Relaxed structures from a DFT study of ClF3 adsorbed on Si(100)-(2×1), with one NH2 and one H on each dimer, and every NH2 on the same side of the row

They can include metastable forms and reference structures, such as a clean host or a free molecule. Learned potentials proposed many of the starting structures, and made any amorphous part.

A slab (ClF3H28N4Si56), relaxed in r2SCAN+rVV10 with the first 32 atoms held:
92
Lattice="10.8715 0 0 0 10.8715 0 0 0 32" pbc="T T F"
H 0.806 0.806 5.006
H 6.239 0.804 5
H 1.912 1.912 5.006
H 7.35 1.914 5
H 3.524 3.524 5.006
H 8.957 3.522 5
H 4.63 4.63 5.006
H 10.068 4.632 5
H 0.804 6.239 5
H 6.242 6.242 5.006
H 7.348 7.348 5.006
H 1.914 7.35 5
H 3.522 8.957 5
H 8.959 8.959 5.006
H 4.632 10.068 5
H 10.066 10.066 5.006
Si 0 0 5.928
Si 5.436 0 5.928
Si 2.718 2.718 5.928
Si 8.154 2.718 5.928
Si 0 5.436 5.928
Si 5.436 5.436 5.928
Si 2.718 8.154 5.928
Si 8.154 8.154 5.928
Si 4.077 1.359 7.287
Si 9.513 1.359 7.287
Si 1.359 4.077 7.287
Si 6.795 4.077 7.287
Si 4.077 6.795 7.287
Si 9.513 6.795 7.287
Si 1.359 9.513 7.287
Si 6.795 9.513 7.287
Si 8.133 0.02 8.645
Si 5.455 2.69 8.645
Si 10.852 2.742 8.642
Si 8.185 5.415 8.641
Si 2.693 5.459 8.646
Si 0.015 8.131 8.647
Si 5.411 8.178 8.638
Si 2.741 10.857 8.645
Si 1.358 1.367 9.927
Si 4.067 4.068 9.922
Si 6.807 6.806 9.906
Si 9.506 9.508 9.931
Si 6.791 1.351 10.081
Si 9.528 4.084 10.079
Si 1.355 6.794 10.084
Si 4.075 9.512 10.075
Si 5.465 5.421 11.199
Si 0.02 10.853 11.233
Si 2.708 2.725 11.268
Si 8.136 8.16 11.26
Si 8.176 2.707 11.453
Si 0.006 5.442 11.503
Si 2.708 8.161 11.474
Si 5.441 10.849 11.483
Si 9.597 1.277 12.69
Si 3.988 1.392 12.717
Si 6.763 4.148 12.691
Si 4.176 6.726 12.656
Si 9.438 6.878 12.734
Si 1.407 3.998 12.794
Si 6.852 9.437 12.779
Si 1.295 9.584 12.752
Si 4.984 3.175 13.868
Si 3.316 4.905 13.853
Si 7.662 5.927 13.944
Si 10.352 8.677 13.941
Si 2.194 0.515 13.969
Si 0.441 2.217 14.005
Si 5.921 7.594 13.97
Si 8.675 10.392 13.962
H 5.31 2.874 15.301
H 8.013 5.543 15.345
H 2.602 0.133 15.355
H 10.64 8.345 15.358
N 10.666 2.699 15.516
N 8.457 0.01 15.62
N 3.288 5.382 15.617
N 5.306 7.72 15.607
F 2.346 7.896 15.611
H 4.445 8.247 15.727
H 4.064 6.036 15.816
H 7.695 0.631 15.853
H 10.101 2.03 16.021
H 0.262 3.358 16.127
H 3.316 4.601 16.267
H 5.963 7.961 16.338
H 8.571 10.181 16.34
Cl 1.7 6.393 16.436
F 1.24 4.787 17.141
F 0.346 7.223 17.262

A slab (ClF3H28N4Si56), relaxed in r2SCAN+rVV10 with the first 32 atoms held:
92
Lattice="10.8715 0 0 0 10.8715 0 0 0 32" pbc="T T F"
H 0.806 0.806 5.006
H 6.239 0.804 5
H 1.912 1.912 5.006
H 7.35 1.914 5
H 3.524 3.524 5.006
H 8.957 3.522 5
H 4.63 4.63 5.006
H 10.068 4.632 5
H 0.804 6.239 5
H 6.242 6.242 5.006
H 7.348 7.348 5.006
H 1.914 7.35 5
H 3.522 8.957 5
H 8.959 8.959 5.006
H 4.632 10.068 5
H 10.066 10.066 5.006
Si 0 0 5.928
Si 5.436 0 5.928
Si 2.718 2.718 5.928
Si 8.154 2.718 5.928
Si 0 5.436 5.928
Si 5.436 5.436 5.928
Si 2.718 8.154 5.928
Si 8.154 8.154 5.928
Si 4.077 1.359 7.287
Si 9.513 1.359 7.287
Si 1.359 4.077 7.287
Si 6.795 4.077 7.287
Si 4.077 6.795 7.287
Si 9.513 6.795 7.287
Si 1.359 9.513 7.287
Si 6.795 9.513 7.287
Si 8.132 0.018 8.648
Si 5.457 2.689 8.64
Si 10.851 2.744 8.643
Si 8.186 5.418 8.639
Si 2.689 5.461 8.648
Si 0.014 8.132 8.649
Si 5.412 8.177 8.642
Si 2.741 10.852 8.64
Si 1.358 1.358 9.917
Si 4.07 4.066 9.912
Si 6.815 6.81 9.911
Si 9.503 9.506 9.938
Si 6.79 1.353 10.081
Si 9.535 4.098 10.08
Si 1.344 6.792 10.091
Si 4.064 9.505 10.075
Si 2.71 2.715 11.247
Si 5.466 5.42 11.189
Si 0.017 10.858 11.234
Si 8.148 8.151 11.28
Si 8.178 2.723 11.441
Si 0.004 5.448 11.528
Si 2.693 8.16 11.48
Si 5.428 10.846 11.475
Si 4.174 6.721 12.642
Si 9.595 1.297 12.678
Si 3.989 1.395 12.709
Si 6.761 4.149 12.684
Si 1.427 3.984 12.768
Si 9.443 6.888 12.787
Si 6.842 9.443 12.767
Si 1.26 9.573 12.762
Si 3.343 4.879 13.818
Si 5.003 3.16 13.871
Si 8.617 10.452 13.946
Si 2.197 0.502 13.958
Si 0.465 2.191 13.999
Si 7.637 5.928 13.955
Si 5.905 7.604 13.956
Si 10.303 8.723 13.988
F 1.324 6.708 14.576
H 5.324 2.86 15.302
H 2.599 0.132 15.354
H 7.937 5.53 15.363
H 10.593 8.481 15.427
N 8.155 0.24 15.482
N 10.76 2.481 15.615
N 3.195 5.316 15.603
N 5.274 7.791 15.597
H 10.086 3.237 15.704
H 4.652 8.581 15.733
H 3.709 6.179 15.833
H 8.848 0.837 15.922
Cl 1.253 5.585 16.042
H 7.725 10.508 16.168
H 0.584 2.625 16.339
H 3.456 4.585 16.26
F 10.333 5.747 16.318
H 5.965 7.799 16.337
F 1.474 4.44 17.413

A slab (ClF3H28N4Si56), relaxed in r2SCAN+rVV10 with the first 32 atoms held:
92
Lattice="10.8715 0 0 0 10.8715 0 0 0 32" pbc="T T F"
H 0.806 0.806 5.006
H 6.239 0.804 5
H 1.912 1.912 5.006
H 7.35 1.914 5
H 3.524 3.524 5.006
H 8.957 3.522 5
H 4.63 4.63 5.006
H 10.068 4.632 5
H 0.804 6.239 5
H 6.242 6.242 5.006
H 7.348 7.348 5.006
H 1.914 7.35 5
H 3.522 8.957 5
H 8.959 8.959 5.006
H 4.632 10.068 5
H 10.066 10.066 5.006
Si 0 0 5.928
Si 5.436 0 5.928
Si 2.718 2.718 5.928
Si 8.154 2.718 5.928
Si 0 5.436 5.928
Si 5.436 5.436 5.928
Si 2.718 8.154 5.928
Si 8.154 8.154 5.928
Si 4.077 1.359 7.287
Si 9.513 1.359 7.287
Si 1.359 4.077 7.287
Si 6.795 4.077 7.287
Si 4.077 6.795 7.287
Si 9.513 6.795 7.287
Si 1.359 9.513 7.287
Si 6.795 9.513 7.287
Si 8.127 0.027 8.645
Si 5.455 2.695 8.643
Si 10.851 2.734 8.646
Si 8.182 5.415 8.643
Si 2.695 5.459 8.642
Si 0.017 8.134 8.645
Si 5.415 8.178 8.639
Si 2.74 10.849 8.647
Si 1.368 1.36 9.935
Si 4.069 4.071 9.918
Si 6.792 6.794 9.914
Si 9.502 9.512 9.925
Si 6.789 1.361 10.083
Si 9.523 4.077 10.077
Si 1.356 6.796 10.076
Si 4.086 9.518 10.077
Si 5.44 5.425 11.22
Si 8.13 8.168 11.247
Si 10.852 0.003 11.251
Si 2.713 2.729 11.26
Si 5.434 0.001 11.491
Si 8.161 2.72 11.466
Si 0.025 5.421 11.48
Si 2.74 8.137 11.462
Si 9.592 1.321 12.736
Si 4.004 1.436 12.733
Si 6.743 4.159 12.704
Si 4.161 6.705 12.706
Si 9.428 6.827 12.694
Si 1.365 9.61 12.714
Si 1.453 4.024 12.77
Si 6.852 9.451 12.762
Si 10.325 8.719 13.713
Si 4.964 3.224 13.922
Si 7.625 5.959 13.939
Si 2.2 0.549 13.969
Si 0.487 2.271 14.01
Si 3.275 4.938 14
Si 5.892 7.665 13.973
Si 8.649 10.423 13.975
F 0.233 5.924 15.248
H 2.581 0.124 15.348
H 5.346 2.851 15.322
H 8.004 5.54 15.32
H 10.686 8.306 15.263
N 5.263 8.108 15.516
N 0.123 2.792 15.602
N 3.066 5.397 15.663
N 8.511 10.779 15.656
H 10.848 3.775 15.794
H 2.148 5.777 15.874
H 4.635 7.44 15.949
H 7.857 0.605 15.978
H 10.479 2.198 16.234
H 5.866 8.537 16.203
H 3.278 4.678 16.342
H 8.652 10.05 16.345
Cl 10.285 7.15 16.362
F 9.507 8.406 17.331
F 9.925 5.862 17.588

A slab (ClF3H28N4Si56), relaxed in r2SCAN+rVV10 with the first 32 atoms held:
92
Lattice="10.8715 0 0 0 10.8715 0 0 0 32" pbc="T T F"
H 0.806 0.806 5.006
H 6.239 0.804 5
H 1.912 1.912 5.006
H 7.35 1.914 5
H 3.524 3.524 5.006
H 8.957 3.522 5
H 4.63 4.63 5.006
H 10.068 4.632 5
H 0.804 6.239 5
H 6.242 6.242 5.006
H 7.348 7.348 5.006
H 1.914 7.35 5
H 3.522 8.957 5
H 8.959 8.959 5.006
H 4.632 10.068 5
H 10.066 10.066 5.006
Si 0 0 5.928
Si 5.436 0 5.928
Si 2.718 2.718 5.928
Si 8.154 2.718 5.928
Si 0 5.436 5.928
Si 5.436 5.436 5.928
Si 2.718 8.154 5.928
Si 8.154 8.154 5.928
Si 4.077 1.359 7.287
Si 9.513 1.359 7.287
Si 1.359 4.077 7.287
Si 6.795 4.077 7.287
Si 4.077 6.795 7.287
Si 9.513 6.795 7.287
Si 1.359 9.513 7.287
Si 6.795 9.513 7.287
Si 8.155 0.011 8.637
Si 5.433 2.706 8.639
Si 10.86 2.738 8.642
Si 8.171 5.417 8.643
Si 0.027 8.14 8.643
Si 5.402 8.188 8.638
Si 2.705 5.43 8.655
Si 2.738 10.853 8.654
Si 1.373 1.371 9.947
Si 6.767 6.798 9.904
Si 6.797 1.367 10.014
Si 4.07 4.048 9.991
Si 1.372 6.794 10.049
Si 9.545 9.529 9.952
Si 9.532 4.081 10.06
Si 4.052 9.502 10.091
Si 8.147 8.148 11.205
Si 0.003 0.07 11.3
Si 5.404 5.476 11.26
Si 2.649 2.711 11.372
Si 8.137 2.718 11.402
Si 0.033 5.442 11.445
Si 5.487 10.851 11.426
Si 2.754 8.069 11.488
Si 4.306 1.624 12.642
Si 6.802 4.212 12.635
Si 9.47 1.3 12.72
Si 9.42 6.829 12.658
Si 6.856 9.407 12.704
Si 1.232 9.473 12.655
Si 1.429 4.11 12.813
Si 4.079 6.604 12.838
Si 7.652 5.971 13.893
Si 5.904 7.641 13.931
Si 10.287 8.594 13.88
Si 0.063 2.609 13.967
Si 5.112 3.378 13.963
Si 8.609 10.33 13.957
Si 3.151 4.793 14.375
F 1.063 1.46 14.541
Cl 3.866 0.445 14.676
Si 2.272 9.882 14.656
H 3.03 8.67 15.019
H 5.653 2.764 15.22
N 10.092 3.423 15.199
H 8.009 5.597 15.295
H 10.698 8.198 15.263
F 2.65 3.548 15.406
H 3.012 6.932 15.529
N 5.569 8.189 15.548
H 9.237 3.086 15.61
N 8.125 10.574 15.614
H 10.51 4.166 15.737
N 3.035 5.936 15.666
H 7.337 0.315 15.781
H 6.312 8.717 15.992
F 1.447 10.244 15.967
H 5.196 7.496 16.185
H 8.854 10.765 16.289
H 2.609 5.647 16.534

A slab (ClF3H28N4Si56), relaxed in r2SCAN+rVV10 with the first 32 atoms held:
92
Lattice="10.8715 0 0 0 10.8715 0 0 0 32" pbc="T T F"
H 0.806 0.806 5.006
H 6.239 0.804 5
H 1.912 1.912 5.006
H 7.35 1.914 5
H 3.524 3.524 5.006
H 8.957 3.522 5
H 4.63 4.63 5.006
H 10.068 4.632 5
H 0.804 6.239 5
H 6.242 6.242 5.006
H 7.348 7.348 5.006
H 1.914 7.35 5
H 3.522 8.957 5
H 8.959 8.959 5.006
H 4.632 10.068 5
H 10.066 10.066 5.006
Si 0 0 5.928
Si 5.436 0 5.928
Si 2.718 2.718 5.928
Si 8.154 2.718 5.928
Si 0 5.436 5.928
Si 5.436 5.436 5.928
Si 2.718 8.154 5.928
Si 8.154 8.154 5.928
Si 4.077 1.359 7.287
Si 9.513 1.359 7.287
Si 1.359 4.077 7.287
Si 6.795 4.077 7.287
Si 4.077 6.795 7.287
Si 9.513 6.795 7.287
Si 1.359 9.513 7.287
Si 6.795 9.513 7.287
Si 5.457 2.704 8.616
Si 10.845 2.745 8.641
Si 2.701 5.46 8.639
Si 5.417 8.173 8.645
Si 2.752 10.838 8.638
Si 8.146 10.868 8.645
Si 8.171 5.429 8.651
Si 10.866 8.145 8.675
Si 1.352 1.339 9.89
Si 4.073 4.059 9.907
Si 6.785 6.803 9.949
Si 6.819 1.381 10.01
Si 9.444 9.475 10.019
Si 9.517 4.099 10.078
Si 1.381 6.809 10.073
Si 4.099 9.512 10.084
Si 2.702 2.703 11.205
Si 5.451 5.397 11.23
Si 0.019 10.851 11.229
Si 5.465 0.067 11.406
Si 8.169 2.694 11.437
Si 8.021 8.139 11.417
Si 0.011 5.474 11.463
Si 2.752 8.148 11.498
Si 4.003 1.424 12.671
Si 9.685 1.355 12.684
Si 1.425 4.001 12.674
Si 6.721 4.078 12.701
Si 4.098 6.589 12.708
Si 1.305 9.575 12.724
Si 9.466 6.876 12.776
Si 6.922 9.748 12.824
F 5.17 7.242 13.73
Si 2.24 0.5 13.917
Si 4.9 3.19 13.909
Si 0.58 2.245 13.962
Si 3.148 4.874 13.971
Si 8.235 5.299 14.018
Si 10.402 8.687 13.983
Si 8.821 10.514 13.988
F 5.96 9.452 14.092
H 9.251 4.251 14.369
H 2.637 0.14 15.312
H 5.29 2.753 15.293
H 10.805 8.328 15.374
N 2.564 5.378 15.514
N 8.532 0.232 15.596
N 0.343 2.714 15.623
H 8.221 1.191 15.674
H 10.582 3.486 15.798
H 2.018 4.71 16.044
H 3.17 5.923 16.109
Si 7.537 5.916 16.162
H 7.998 10.521 16.227
H 0.12 1.961 16.263
H 5.646 4.492 16.376
N 5.982 5.415 16.607
Cl 7.607 7.934 16.562
F 8.678 5.303 17.115
H 5.562 5.767 17.455

A slab (H28N4Si56), relaxed in r2SCAN+rVV10 with the first 32 atoms held:
88
Lattice="10.8715 0 0 0 10.8715 0 0 0 28" pbc="T T F"
H 0.806 0.806 5.006
H 6.239 0.804 5
H 1.912 1.912 5.006
H 7.35 1.914 5
H 3.524 3.524 5.006
H 8.957 3.522 5
H 4.63 4.63 5.006
H 10.068 4.632 5
H 0.804 6.239 5
H 6.242 6.242 5.006
H 7.348 7.348 5.006
H 1.914 7.35 5
H 3.522 8.957 5
H 8.959 8.959 5.006
H 4.632 10.068 5
H 10.066 10.066 5.006
Si 0 0 5.928
Si 5.436 0 5.928
Si 2.718 2.718 5.928
Si 8.154 2.718 5.928
Si 0 5.436 5.928
Si 5.436 5.436 5.928
Si 2.718 8.154 5.928
Si 8.154 8.154 5.928
Si 4.077 1.359 7.287
Si 9.513 1.359 7.287
Si 1.359 4.077 7.287
Si 6.795 4.077 7.287
Si 4.077 6.795 7.287
Si 9.513 6.795 7.287
Si 1.359 9.513 7.287
Si 6.795 9.513 7.287
Si 8.131 0.023 8.643
Si 5.454 2.694 8.644
Si 10.85 2.742 8.645
Si 8.18 5.416 8.642
Si 2.694 5.458 8.645
Si 0.021 8.128 8.642
Si 5.413 8.177 8.643
Si 2.742 10.854 8.644
Si 1.365 1.366 9.924
Si 4.07 4.071 9.924
Si 6.802 6.799 9.917
Si 9.508 9.506 9.918
Si 6.791 1.357 10.079
Si 9.517 4.083 10.083
Si 1.353 6.79 10.083
Si 4.079 9.516 10.079
Si 5.454 5.421 11.22
Si 0.015 10.853 11.221
Si 2.714 2.721 11.263
Si 8.15 8.158 11.251
Si 8.157 2.717 11.468
Si 0.002 5.434 11.498
Si 2.719 8.15 11.467
Si 5.445 10.863 11.485
Si 9.595 1.276 12.681
Si 4.013 1.423 12.729
Si 6.728 4.14 12.726
Si 4.16 6.712 12.681
Si 9.437 6.87 12.737
Si 1.296 9.579 12.725
Si 1.427 4.008 12.769
Si 6.867 9.44 12.755
Si 2.205 0.514 13.929
Si 4.921 3.231 13.93
Si 7.642 5.938 13.945
Si 10.37 8.664 13.944
Si 0.461 2.211 13.961
Si 3.223 4.975 13.96
Si 5.916 7.624 13.956
Si 8.683 10.39 13.956
H 2.578 0.131 15.331
H 5.305 2.859 15.332
H 8.001 5.575 15.352
H 10.731 8.306 15.352
N 10.686 2.625 15.515
N 2.805 5.622 15.513
N 8.432 0.069 15.603
N 5.361 7.878 15.601
H 7.704 0.76 15.734
H 4.658 8.597 15.725
H 10.094 1.917 15.937
H 3.512 6.208 15.943
H 0.408 3.052 16.211
H 2.36 5.035 16.203
H 6.073 7.992 16.311
H 8.338 10.226 16.314

A slab (H28N4Si56), relaxed in r2SCAN+rVV10 with the first 32 atoms held:
88
Lattice="10.8715 0 0 0 10.8715 0 0 0 28" pbc="T T F"
H 0.806 0.806 5.006
H 6.239 0.804 5
H 1.912 1.912 5.006
H 7.35 1.914 5
H 3.524 3.524 5.006
H 8.957 3.522 5
H 4.63 4.63 5.006
H 10.068 4.632 5
H 0.804 6.239 5
H 6.242 6.242 5.006
H 7.348 7.348 5.006
H 1.914 7.35 5
H 3.522 8.957 5
H 8.959 8.959 5.006
H 4.632 10.068 5
H 10.066 10.066 5.006
Si 0 0 5.928
Si 5.436 0 5.928
Si 2.718 2.718 5.928
Si 8.154 2.718 5.928
Si 0 5.436 5.928
Si 5.436 5.436 5.928
Si 2.718 8.154 5.928
Si 8.154 8.154 5.928
Si 4.077 1.359 7.287
Si 9.513 1.359 7.287
Si 1.359 4.077 7.287
Si 6.795 4.077 7.287
Si 4.077 6.795 7.287
Si 9.513 6.795 7.287
Si 1.359 9.513 7.287
Si 6.795 9.513 7.287
Si 8.131 0.023 8.644
Si 5.46 2.697 8.643
Si 10.849 2.741 8.643
Si 8.172 5.415 8.644
Si 2.696 5.46 8.645
Si 0.025 8.132 8.643
Si 5.412 8.177 8.645
Si 2.741 10.846 8.642
Si 1.358 1.355 9.916
Si 4.082 4.081 9.921
Si 6.79 6.794 9.925
Si 9.515 9.513 9.919
Si 6.793 1.359 10.082
Si 9.51 4.078 10.078
Si 1.364 6.801 10.084
Si 4.074 9.511 10.083
Si 2.731 2.703 11.225
Si 8.16 8.148 11.234
Si 0.005 10.868 11.241
Si 5.432 5.439 11.253
Si 8.16 2.713 11.478
Si 0.004 5.435 11.472
Si 2.726 8.151 11.494
Si 5.439 10.863 11.478
Si 9.601 1.294 12.728
Si 4.012 1.427 12.725
Si 1.445 3.999 12.693
Si 6.724 4.14 12.725
Si 9.453 6.87 12.725
Si 6.886 9.446 12.718
Si 1.287 9.584 12.734
Si 4.16 6.732 12.759
Si 2.21 0.513 13.94
Si 4.918 3.235 13.932
Si 7.658 5.935 13.928
Si 10.361 8.665 13.949
Si 0.522 2.242 13.96
Si 3.188 4.947 13.957
Si 5.979 7.666 13.973
Si 8.668 10.39 13.965
H 2.587 0.142 15.343
H 5.296 2.853 15.332
H 8.029 5.565 15.334
H 10.731 8.289 15.349
N 2.567 5.41 15.508
N 8.332 0.019 15.602
N 0.223 2.784 15.596
N 5.748 8.155 15.633
H 7.84 0.898 15.699
H 10.519 3.614 15.677
H 5.082 8.894 15.82
H 2.053 4.703 16.02
H 3.135 5.965 16.13
H 10.739 2.082 16.233
H 7.876 10.196 16.182
H 5.666 7.434 16.336
